Relaxed structures from a DFT study of XeF2 adsorbed on bare Si(100), with buckled dimers (p(2×2))

They can include metastable forms and reference structures, such as a clean host or a free molecule. Learned potentials proposed many of the starting structures, and made any amorphous part.

A slab (F2H16Si56Xe), relaxed in r2SCAN+rVV10 with the first 32 atoms held:
75
Lattice="10.8715 0 0 0 10.8715 0 0 0 30" pbc="T T F"
H 0.814 0.797 5.007
H 6.227 0.815 5
H 1.92 1.904 5.007
H 7.338 1.927 5
H 3.515 3.532 5.007
H 8.969 3.509 5
H 4.622 4.638 5.007
H 10.08 4.62 5
H 6.25 6.233 5.007
H 0.791 6.251 5
H 7.356 7.339 5.007
H 1.903 7.362 5
H 3.533 8.945 5
H 8.951 8.968 5.007
H 4.644 10.056 5
H 10.057 10.074 5.007
Si 0 0 5.929
Si 5.436 0 5.929
Si 2.718 2.718 5.929
Si 8.154 2.718 5.929
Si 0 5.436 5.929
Si 5.436 5.436 5.929
Si 2.718 8.154 5.929
Si 8.154 8.154 5.929
Si 4.077 1.359 7.287
Si 9.513 1.359 7.287
Si 1.359 4.077 7.287
Si 6.795 4.077 7.287
Si 4.077 6.795 7.287
Si 9.513 6.795 7.287
Si 1.359 9.513 7.287
Si 6.795 9.513 7.287
Si 5.474 2.674 8.638
Si 10.827 2.758 8.641
Si 2.705 5.445 8.639
Si 8.158 5.431 8.645
Si 0.042 8.121 8.641
Si 5.394 8.196 8.643
Si 2.733 10.855 8.644
Si 8.156 0.009 8.654
Si 1.331 1.363 9.898
Si 4.098 4.062 9.902
Si 6.783 6.828 9.914
Si 9.549 9.494 9.935
Si 6.805 1.337 10.085
Si 9.485 4.093 10.087
Si 1.377 6.78 10.078
Si 4.063 9.529 10.101
Si 2.714 2.701 11.206
Si 5.434 5.438 11.234
Si 8.143 8.173 11.247
Si 0.021 0.019 11.276
Si 8.126 2.729 11.488
Si 10.842 5.469 11.47
Si 2.725 8.133 11.495
Si 5.463 10.849 11.505
Si 9.523 1.268 12.723
Si 4.092 1.493 12.72
Si 1.395 4.02 12.685
Si 6.636 4.08 12.762
Si 4.237 6.809 12.771
Si 9.496 6.942 12.765
Si 1.209 9.432 12.789
Si 6.856 9.391 12.774
Si 2.138 0.529 13.513
Si 3.457 4.745 13.496
Si 7.439 6.147 13.492
Si 0.486 2.196 13.844
Si 8.686 10.308 13.958
Si 4.985 3.138 14.201
Si 5.89 7.735 14.196
Si 10.393 8.589 14.211
F 8.252 10.827 15.421
Xe 10.797 2.855 16.339
F 10.263 3.509 18.326

A slab (F2H16Si56Xe), relaxed in r2SCAN+rVV10 with the first 32 atoms held:
75
Lattice="10.8715 0 0 0 10.8715 0 0 0 30" pbc="T T F"
H 0.814 0.797 5.007
H 6.227 0.815 5
H 1.92 1.904 5.007
H 7.338 1.927 5
H 3.515 3.532 5.007
H 8.969 3.509 5
H 4.622 4.638 5.007
H 10.08 4.62 5
H 6.25 6.233 5.007
H 0.791 6.251 5
H 7.356 7.339 5.007
H 1.903 7.362 5
H 3.533 8.945 5
H 8.951 8.968 5.007
H 4.644 10.056 5
H 10.057 10.074 5.007
Si 0 0 5.929
Si 5.436 0 5.929
Si 2.718 2.718 5.929
Si 8.154 2.718 5.929
Si 0 5.436 5.929
Si 5.436 5.436 5.929
Si 2.718 8.154 5.929
Si 8.154 8.154 5.929
Si 4.077 1.359 7.287
Si 9.513 1.359 7.287
Si 1.359 4.077 7.287
Si 6.795 4.077 7.287
Si 4.077 6.795 7.287
Si 9.513 6.795 7.287
Si 1.359 9.513 7.287
Si 6.795 9.513 7.287
Si 8.144 0.008 8.647
Si 5.479 2.682 8.643
Si 10.827 2.763 8.642
Si 2.71 5.445 8.646
Si 8.174 5.417 8.64
Si 0.033 8.114 8.645
Si 5.393 8.197 8.639
Si 2.725 10.864 8.645
Si 1.335 1.383 9.905
Si 4.105 4.067 9.918
Si 6.782 6.81 9.884
Si 9.519 9.486 9.925
Si 6.82 1.349 10.088
Si 9.498 4.092 10.104
Si 1.369 6.771 10.085
Si 4.058 9.533 10.093
Si 10.87 0.002 11.238
Si 2.721 2.716 11.234
Si 5.483 5.426 11.226
Si 8.157 8.111 11.236
Si 5.428 0.022 11.486
Si 8.152 2.716 11.511
Si 0.007 5.438 11.508
Si 2.698 8.16 11.481
Si 4.164 6.744 12.698
Si 6.831 9.426 12.72
Si 9.668 1.371 12.773
Si 4.088 1.518 12.769
Si 1.359 3.92 12.76
Si 6.678 4.106 12.761
Si 9.484 6.906 12.76
Si 1.215 9.515 12.764
Si 2.033 0.701 13.495
Si 3.425 4.682 13.513
Si 8.906 10.166 13.491
Si 7.699 5.89 13.915
Si 5.982 7.591 13.934
Si 0.458 2.272 14.218
Si 5.039 3.148 14.223
Si 10.434 8.57 14.188
F 8.076 5.522 15.437
F 5.56 7.984 15.438
Xe 2.159 5.986 16.418

A slab (F2H16Si56Xe), relaxed in r2SCAN+rVV10 with the first 32 atoms held:
75
Lattice="10.8715 0 0 0 10.8715 0 0 0 30" pbc="T T F"
H 0.814 0.797 5.007
H 6.227 0.815 5
H 1.92 1.904 5.007
H 7.338 1.927 5
H 3.515 3.532 5.007
H 8.969 3.509 5
H 4.622 4.638 5.007
H 10.08 4.62 5
H 6.25 6.233 5.007
H 0.791 6.251 5
H 7.356 7.339 5.007
H 1.903 7.362 5
H 3.533 8.945 5
H 8.951 8.968 5.007
H 4.644 10.056 5
H 10.057 10.074 5.007
Si 0 0 5.929
Si 5.436 0 5.929
Si 2.718 2.718 5.929
Si 8.154 2.718 5.929
Si 0 5.436 5.929
Si 5.436 5.436 5.929
Si 2.718 8.154 5.929
Si 8.154 8.154 5.929
Si 4.077 1.359 7.287
Si 9.513 1.359 7.287
Si 1.359 4.077 7.287
Si 6.795 4.077 7.287
Si 4.077 6.795 7.287
Si 9.513 6.795 7.287
Si 1.359 9.513 7.287
Si 6.795 9.513 7.287
Si 5.475 2.673 8.638
Si 10.827 2.758 8.641
Si 2.705 5.444 8.638
Si 8.159 5.43 8.645
Si 0.043 8.121 8.642
Si 5.394 8.195 8.643
Si 2.733 10.855 8.645
Si 8.157 0.009 8.654
Si 1.332 1.364 9.898
Si 4.1 4.063 9.901
Si 6.785 6.828 9.914
Si 9.551 9.495 9.936
Si 6.806 1.337 10.085
Si 9.485 4.092 10.088
Si 1.377 6.779 10.078
Si 4.063 9.528 10.101
Si 2.716 2.703 11.204
Si 5.436 5.438 11.234
Si 8.145 8.173 11.247
Si 0.023 0.022 11.279
Si 8.127 2.727 11.489
Si 10.842 5.467 11.471
Si 2.725 8.13 11.494
Si 5.464 10.848 11.503
Si 9.521 1.267 12.727
Si 4.092 1.492 12.715
Si 1.395 4.018 12.686
Si 6.634 4.077 12.763
Si 4.237 6.807 12.77
Si 9.494 6.939 12.764
Si 1.206 9.425 12.79
Si 6.856 9.39 12.774
Si 2.136 0.525 13.501
Si 3.457 4.742 13.496
Si 7.438 6.144 13.492
Si 0.489 2.192 13.845
Si 8.686 10.305 13.96
Si 4.984 3.134 14.201
Si 5.89 7.734 14.195
Si 10.392 8.584 14.214
F 8.25 10.822 15.423
Xe 0.007 2.808 16.367
F 10.439 3.408 18.393

A slab (F2H16Si56Xe), relaxed in r2SCAN+rVV10 with the first 32 atoms held:
75
Lattice="10.8715 0 0 0 10.8715 0 0 0 30" pbc="T T F"
H 0.814 0.797 5.007
H 6.227 0.815 5
H 1.92 1.904 5.007
H 7.338 1.927 5
H 3.515 3.532 5.007
H 8.969 3.509 5
H 4.622 4.638 5.007
H 10.08 4.62 5
H 6.25 6.233 5.007
H 0.791 6.251 5
H 7.356 7.339 5.007
H 1.903 7.362 5
H 3.533 8.945 5
H 8.951 8.968 5.007
H 4.644 10.056 5
H 10.057 10.074 5.007
Si 0 0 5.929
Si 5.436 0 5.929
Si 2.718 2.718 5.929
Si 8.154 2.718 5.929
Si 0 5.436 5.929
Si 5.436 5.436 5.929
Si 2.718 8.154 5.929
Si 8.154 8.154 5.929
Si 4.077 1.359 7.287
Si 9.513 1.359 7.287
Si 1.359 4.077 7.287
Si 6.795 4.077 7.287
Si 4.077 6.795 7.287
Si 9.513 6.795 7.287
Si 1.359 9.513 7.287
Si 6.795 9.513 7.287
Si 8.146 0.011 8.646
Si 5.47 2.678 8.646
Si 10.829 2.76 8.638
Si 2.708 5.443 8.646
Si 8.162 5.428 8.645
Si 0.041 8.12 8.646
Si 5.39 8.2 8.639
Si 2.737 10.853 8.64
Si 1.345 1.374 9.886
Si 4.083 4.051 9.924
Si 6.769 6.821 9.9
Si 9.539 9.507 9.924
Si 6.806 1.334 10.088
Si 9.495 4.095 10.09
Si 1.384 6.784 10.088
Si 4.063 9.527 10.104
Si 2.725 2.673 11.235
Si 5.436 5.438 11.233
Si 8.152 8.155 11.233
Si 0.046 10.865 11.235
Si 8.139 2.723 11.483
Si 10.867 5.451 11.483
Si 2.722 8.144 11.51
Si 5.446 10.868 11.51
Si 9.6 1.315 12.72
Si 1.404 3.99 12.719
Si 9.508 6.941 12.749
Si 4.052 1.467 12.759
Si 6.649 4.082 12.75
Si 4.244 6.806 12.775
Si 6.784 9.347 12.775
Si 1.251 9.537 12.759
Si 3.483 4.727 13.485
Si 7.47 6.12 13.534
Si 8.863 10.107 13.486
Si 2.271 0.448 13.916
Si 0.563 2.155 13.937
Si 5.012 3.129 14.184
Si 10.461 8.578 14.184
Si 5.88 7.71 14.254
F 2.641 0.077 15.438
F 0.17 2.55 15.45
Xe 8.641 4.962 16.423

A slab (F2H16Si56Xe), relaxed in r2SCAN+rVV10 with the first 32 atoms held:
75
Lattice="10.8715 0 0 0 10.8715 0 0 0 30" pbc="T T F"
H 0.814 0.797 5.007
H 6.227 0.815 5
H 1.92 1.904 5.007
H 7.338 1.927 5
H 3.515 3.532 5.007
H 8.969 3.509 5
H 4.622 4.638 5.007
H 10.08 4.62 5
H 6.25 6.233 5.007
H 0.791 6.251 5
H 7.356 7.339 5.007
H 1.903 7.362 5
H 3.533 8.945 5
H 8.951 8.968 5.007
H 4.644 10.056 5
H 10.057 10.074 5.007
Si 0 0 5.929
Si 5.436 0 5.929
Si 2.718 2.718 5.929
Si 8.154 2.718 5.929
Si 0 5.436 5.929
Si 5.436 5.436 5.929
Si 2.718 8.154 5.929
Si 8.154 8.154 5.929
Si 4.077 1.359 7.287
Si 9.513 1.359 7.287
Si 1.359 4.077 7.287
Si 6.795 4.077 7.287
Si 4.077 6.795 7.287
Si 9.513 6.795 7.287
Si 1.359 9.513 7.287
Si 6.795 9.513 7.287
Si 8.147 0.009 8.644
Si 5.48 2.674 8.639
Si 10.839 2.757 8.645
Si 8.162 5.426 8.646
Si 2.7 5.454 8.64
Si 0.046 8.108 8.642
Si 5.394 8.189 8.643
Si 2.728 10.864 8.647
Si 1.354 1.387 9.925
Si 4.094 4.064 9.885
Si 6.77 6.806 9.919
Si 9.54 9.492 9.903
Si 6.814 1.339 10.093
Si 9.504 4.099 10.086
Si 1.374 6.778 10.105
Si 4.052 9.522 10.088
Si 0.004 0.001 11.239
Si 2.716 2.764 11.235
Si 5.392 5.447 11.229
Si 8.155 8.159 11.23
Si 8.173 2.712 11.483
Si 10.865 5.434 11.51
Si 2.719 8.156 11.511
Si 5.444 10.85 11.485
Si 4.037 1.444 12.717
Si 6.706 4.123 12.704
Si 9.656 1.357 12.765
Si 1.389 3.967 12.762
Si 4.194 6.767 12.761
Si 9.509 6.951 12.756
Si 6.787 9.354 12.767
Si 1.2 9.497 12.774
Si 1.961 0.704 13.487
Si 7.442 6.186 13.511
Si 8.842 10.169 13.497
Si 4.885 3.276 13.936
Si 3.174 4.984 13.918
Si 0.438 2.302 14.189
Si 5.834 7.725 14.22
Si 10.412 8.593 14.222
F 5.305 2.881 15.439
F 2.799 5.357 15.439
Xe 8.727 4.901 16.422
